Relaxed point defects in Sc3Y4S8 (I4/mmm)

Each is one defect in a periodic cell, named by the atoms that it adds and removes. Nearby atoms may have rearranged, and its site needn't be the most stable one. Unless it was free, the lattice is the bulk crystal's, which may come from another functional.

One Sc vacancy (S32Sc11Y16), relaxed in r2SCAN:
59
Lattice="-7.6552 7.6552 0 0 -7.6552 -10.8028 -15.3104 -15.3104 -21.6055" pbc="T T T"
S -15.31 -19.138 -29.609
S -17.178 -17.179 -27.013
S -17.178 -13.442 -27.001
S -15.31 -15.306 -24.366
Y -13.404 -17.223 -24.314
S -11.483 -15.31 -24.306
Y -17.22 -13.398 -24.286
Y -13.4 -13.398 -24.286
Y -17.22 -9.568 -24.286
S -19.139 -11.483 -24.242
Sc -11.483 -15.31 -21.606
S -13.238 -13.397 -21.606
Sc -19.12 -11.483 -21.606
Sc -11.501 -11.483 -21.606
S -17.383 -9.569 -21.606
S -11.482 -11.483 -18.969
Y -13.4 -13.398 -18.926
Y -17.22 -9.568 -18.926
Y -13.4 -9.568 -18.926
Y -9.561 -9.568 -18.897
S -19.138 -7.655 -18.906
Y -17.216 -5.742 -18.897
Y -13.404 -5.742 -18.897
S -15.31 -7.66 -18.846
Sc -7.655 -11.483 -16.256
S -13.443 -9.524 -16.21
S -9.523 -9.524 -16.198
S -5.788 -9.524 -16.198
Sc -15.31 -7.655 -16.204
Sc -11.483 -7.655 -16.204
S -13.443 -5.787 -16.198
S -7.655 -7.66 -13.563
S -15.31 -3.828 -13.602
S -3.828 -7.655 -13.503
Y -9.561 -5.742 -13.511
S -7.655 -3.828 -13.483
Y -13.4 -1.913 -13.483
S -11.482 -3.828 -13.439
Sc -3.828 -7.655 -10.803
S -9.604 -5.682 -10.803
S -5.707 -5.682 -10.803
S -2.072 -5.742 -10.803
Sc -7.655 -3.828 -10.803
S -9.604 -1.973 -10.803
S -5.707 -1.973 -10.803
S -13.238 -1.913 -10.803
S -3.828 -3.828 -8.166
Y -1.91 -5.742 -8.123
S -7.655 -3.828 -8.122
Y -5.749 -1.913 -8.095
S -11.483 0 -8.103
S -7.655 0.005 -8.043
Sc -7.655 0 -5.401
Sc -3.828 0 -5.401
S -9.523 1.869 -5.407
S -5.788 1.869 -5.407
Sc -7.655 3.828 -5.349
Y -1.906 -1.913 -2.708
Y -5.749 1.913 -2.708
